Computed properties of Fr8ZrSnTe8 (Amm2)

Fr8ZrSnTe8 was modelled from Fr4HfTe4 (I-42m; itself a constructed crystal) by replacing 50% of the Hf by Zr in an ordered pattern, then replacing Hf by Sn.

Method
VASP relaxed the cell in HSE06, with PBE PAW potentials (Zr_sv, Sn_d, Te_GW, Fr_sv), a 450 eV cutoff, Gaussian smearing of 0.02 eV, 25% exact exchange screened at 0.2 1/Å, and energies, forces and stresses corrected to twice the k-points along each axis by r2SCAN's change. A copy was also relaxed with r2SCAN (VASP).

Computing times, on virtual CPUs of a shared Intel Xeon server
Method | k-points | One run
HSE06 (VASP) | 2×2×1 | 8.5 min on 16 CPUs
r2SCAN (VASP) | 3×3×2 | 5.3 min on 16 CPUs
r2SCAN50 (VASP) | 2×2×1 | 5.1 min on 12 CPUs
One run is the wall time to compute the 18-atom cell from scratch, at fixed geometry with those k-points, plus any analysis of its bands, orbitals and charges, which differs between methods. Semilocal runs correct the energies, forces and stresses of HSE06 (VASP) for a coarse k-mesh, and a single run's time leaves them out.

Spin-orbit coupling is left out of the properties listed below, though the crystal holds Te. The HSE06 k-mesh is coarse, which can put its gap about 0.1 eV off.

Structure
The crystal is orthorhombic (Amm2). Its primitive cell in POSCAR format:
Fr8ZrSnTe8
1.0
-3.9594 3.9594 -7.8108
3.9594 -3.9594 -7.8108
-7.9 -7.9 0
Te Zr Sn Fr
8 1 1 8
Direct
0.6986 0.0941 0
0.1966 0.5911 0.5
0.6058 0.6058 0.6977
0.104 0.104 0.1979
0.0941 0.6986 0
0.5911 0.1966 0.5
0.104 0.104 0.8021
0.6058 0.6058 0.3023
0.0001 0.0001 0
0.4999 0.4999 0.5
0.4412 0.8418 0
0.9356 0.3382 0.5
0.861 0.861 0.6983
0.3605 0.3605 0.2027
0.8418 0.4412 0
0.3382 0.9356 0.5
0.3605 0.3605 0.7973
0.861 0.861 0.3017

Properties
Property | HSE06 | r2SCAN
Band gap (eV) | 2.18 | 1.72
Formation energy (eV/atom) | −1.044 | −1.126
Volume per atom (Å³) | 54.29 | 54.20
Harmonic-mean electron mass (m_e) | n/a | 0.773

In HSE06 the gap is indirect; the valence edge is mainly Te p; the conduction edge is mainly Te p and Sn s. r2SCAN50 typically makes a semiconductor's gap 2.2 eV too wide. The hybrid r2SCAN50 in the program VASP disagrees on the band gap, giving 4.25 eV.

Stability
At 0 K, the machine-learned potential PET-MAD-S 1.6 finds it unstable against strain.